Relaxed structures: Fm-3m Cs2SnCl6(110) on Pn-3m Cu2O(110)

1 cell of Cs2SnCl6(110) on 3 of Cu2O(110), with [1-10] along [1-11]; the film is strained by +0.9% and +0.9% in the plane and −0.4% along its normal. The learned potential PET-MAD placed the film on the substrate, for up to three pairs of terminations. DFT then relaxed up to 6 Å on each side of the interface, with the rest of the substrate held and the rest of the film rigid, and the same atoms of each slab alone.

The interface (30 Cl, 10 Cs, 96 Cu, 48 O and 5 Sn atoms), relaxed in r2SCAN+rVV10:
189
Lattice="4.2398 5.996 0 -8.4796 5.996 0 0 0 56" pbc="T T F"
Cu -2.422 3.002 7.107
Cu 1.818 3.002 7.107
Cu -2.422 8.998 7.107
O -4.191 3.002 7.76
O 0.049 3.002 7.76
O -6.235 6.001 7.789
O -1.995 6.001 7.789
O 2.245 6.001 7.789
O -4.191 8.998 7.76
Cu -0.877 1.411 7.918
Cu -5.115 4.595 7.922
Cu -0.875 4.595 7.922
Cu -5.117 7.407 7.918
Cu -0.877 7.407 7.918
Cu -5.115 10.591 7.922
Cu -7.337 6.001 9.236
Cu -3.097 6.001 9.236
Cu 1.143 6.001 9.236
Cu -3.316 2.997 9.423
Cu 0.923 2.997 9.423
Cu -3.316 8.993 9.423
O -8.429 6.001 10.736
O -4.189 6.001 10.736
O 0.05 6.001 10.736
Cu -1 1.518 10.779
O -2.087 3.004 10.803
Cu -5.236 4.486 10.774
Cu -0.996 4.486 10.774
Cu -5.24 7.514 10.779
Cu -1 7.514 10.779
O -6.327 9 10.803
O -2.087 9 10.803
Cu -5.236 10.482 10.774
Cu -3.18 2.998 12.258
Cu 1.06 2.998 12.258
Cu -7.42 5.996 12.258
Cu -3.18 5.996 12.258
Cu 1.06 5.996 12.258
Cu -3.18 8.994 12.258
Cu -1.06 1.499 13.757
O -4.24 2.998 13.757
O 0 2.998 13.757
Cu -5.3 4.497 13.757
Cu -1.06 4.497 13.757
Cu 3.18 4.497 13.757
O -6.36 5.996 13.757
O -2.12 5.996 13.757
O 2.12 5.996 13.757
Cu -5.3 7.495 13.757
Cu -1.06 7.495 13.757
O -4.24 8.994 13.757
Cu -3.18 2.998 15.256
Cu 1.06 2.998 15.256
Cu -7.42 5.996 15.256
Cu -3.18 5.996 15.256
Cu 1.06 5.996 15.256
Cu -3.18 8.994 15.256
O 0 0 16.755
Cu -1.06 1.499 16.755
O -2.12 2.998 16.755
O 2.12 2.998 16.755
Cu -5.3 4.497 16.755
Cu -1.06 4.497 16.755
Cu 3.18 4.497 16.755
O -4.24 5.996 16.755
O 0 5.996 16.755
Cu -5.3 7.495 16.755
Cu -1.06 7.495 16.755
O -2.12 8.994 16.755
Cu -3.18 2.998 18.254
Cu 1.06 2.998 18.254
Cu -7.42 5.996 18.254
Cu -3.18 5.996 18.254
Cu 1.06 5.996 18.254
Cu -3.18 8.994 18.254
Cu -1.06 1.499 19.753
O -4.24 2.998 19.753
O 0 2.998 19.753
Cu -5.3 4.497 19.753
Cu -1.06 4.497 19.753
Cu 3.18 4.497 19.753
O -6.36 5.996 19.753
O -2.12 5.996 19.753
O 2.12 5.996 19.753
Cu -5.3 7.495 19.753
Cu -1.06 7.495 19.753
O -4.24 8.994 19.753
Cu -3.18 2.998 21.252
Cu 1.06 2.998 21.252
Cu -7.42 5.996 21.252
Cu -3.18 5.996 21.252
Cu 1.06 5.996 21.252
Cu -3.18 8.994 21.252
O 0 0 22.751
Cu -1.06 1.499 22.751
O -2.12 2.998 22.751
O 2.12 2.998 22.751
Cu -5.3 4.497 22.751
Cu -1.06 4.497 22.751
Cu 3.18 4.497 22.751
O -4.24 5.996 22.751
O 0 5.996 22.751
Cu -5.3 7.495 22.751
Cu -1.06 7.495 22.751
O -2.12 8.994 22.751
Cu -3.18 2.998 24.25
Cu 1.06 2.998 24.25
Cu -7.42 5.996 24.25
Cu -3.18 5.996 24.25
Cu 1.06 5.996 24.25
Cu -3.18 8.994 24.25
Cu -1.003 1.489 25.745
Cu -0.995 4.491 25.705
O -2.019 6.021 25.657
O 2.173 5.989 25.699
Cu -5.364 7.472 25.712
Cu -1 7.55 25.719
O -4.274 8.949 25.706
Cu -5.296 10.464 25.701
O 0.061 2.984 25.773
O -4.19 3.061 25.78
Cu -5.318 4.517 25.754
O -6.439 5.984 25.781
Cu -3.253 6.109 27.013
Cu 1.034 6.032 27.139
Cu -3.033 2.956 27.222
Cu -3.273 9.025 27.248
Cu -7.491 5.859 27.311
Cu 0.944 2.979 27.403
O -4.508 6.146 28.342
Cu -1.062 4.485 28.455
Cu -5.474 4.559 28.49
O -0.172 6.109 28.507
Cu -0.987 1.296 28.63
O -1.888 2.879 28.617
Cu -5.563 7.628 28.556
Cu -1.311 7.589 28.558
Cu 2.895 4.434 28.788
O -2.326 9.109 28.792
O -4.257 11.716 28.846
O 1.807 2.997 28.997
Cu -3.108 6.077 29.61
Cu 1.13 6.242 29.832
Cu -3.317 10.561 30.085
Cl -4.004 4.211 30.694
Cl -1.727 6.651 31.144
Cl 2.184 6.391 31.649
Cl -2.895 10.043 32.186
Cs -0.816 3.656 32.358
Cs -5.003 7.13 32.768
Sn -0.642 8.623 32.861
Cl 2.164 4.06 34.519
Cl 0.207 1.182 34.565
Cl -4.136 4.359 34.566
Cl -2.052 7.406 34.614
Cl -0.843 4.069 36.197
Sn 1.158 2.683 36.298
Cs 1.124 7.183 36.335
Cl -5.32 7.289 36.345
Cs -3.078 10.213 36.325
Cl 0.127 1.284 38.032
Cl 2.133 4.125 38.031
Cl -4.224 4.122 38.197
Cl -1.995 7.283 38.196
Cs -0.996 4.208 39.927
Cs -5.225 7.199 39.926
Cl 1.013 7.277 39.927
Sn -0.99 8.7 39.927
Cl -2.992 10.123 39.925
Cl -4.226 4.125 41.655
Cl -1.993 7.28 41.656
Cl 0.125 1.287 41.82
Cl 2.136 4.122 41.821
Sn 1.13 2.705 43.549
Cl -0.871 4.123 43.55
Cl -5.349 7.281 43.547
Cs 1.129 7.204 43.557
Cs -3.105 10.199 43.556
Cl 0.137 1.299 45.306
Cl 2.125 4.109 45.305
Cl -4.233 4.102 45.431
Cl -1.982 7.294 45.43
Cs -1.096 4.28 47.134
Cs -5.117 7.122 47.121
Cl 1.013 7.277 47.16
Sn -0.99 8.696 47.217
Cl -2.992 10.117 47.155
Cl -4.214 4.142 48.877
Cl -2.01 7.257 48.878

The strained slab of Fm-3m Cs2SnCl6(110) alone (30 Cl, 10 Cs and 5 Sn atoms), relaxed in r2SCAN+rVV10:
45
Lattice="4.2398 5.996 0 -8.4796 5.996 0 0 0 32" pbc="T T F"
Cl -4.198 4.147 7.06
Cl -2.007 7.247 7.061
Sn -0.981 8.695 8.711
Cs -1.099 4.283 8.822
Cs -5.101 7.113 8.828
Cl 1.024 7.275 8.786
Cl -2.987 10.114 8.789
Cl -4.228 4.101 10.51
Cl -1.973 7.293 10.511
Cl 0.144 1.294 10.626
Cl 2.134 4.108 10.625
Sn 1.138 2.702 12.377
Cl -0.864 4.117 12.382
Cs 1.137 7.2 12.373
Cl -5.339 7.282 12.383
Cs -3.098 10.196 12.373
Cl 0.135 1.282 14.106
Cl 2.142 4.123 14.105
Cl -4.215 4.12 14.271
Cl -1.986 7.28 14.27
Cs -0.988 4.205 16
Cs -5.217 7.197 16
Cl 1.021 7.275 16.001
Sn -0.982 8.698 16
Cl -2.983 10.121 15.999
Cl -4.218 4.123 17.729
Cl -1.985 7.278 17.73
Cl 0.134 1.284 17.894
Cl 2.144 4.12 17.895
Sn 1.139 2.702 19.623
Cl -0.863 4.12 19.623
Cs 1.138 7.202 19.631
Cl -5.341 7.279 19.621
Cs -3.096 10.196 19.63
Cl 0.146 1.297 21.38
Cl 2.133 4.106 21.379
Cl -4.225 4.099 21.504
Cl -1.974 7.291 21.504
Cs -1.087 4.278 23.208
Cs -5.108 7.119 23.195
Cl 1.022 7.275 23.234
Cl -2.984 10.114 23.229
Sn -0.982 8.693 23.291
Cl -4.205 4.14 24.951
Cl -2.002 7.255 24.952
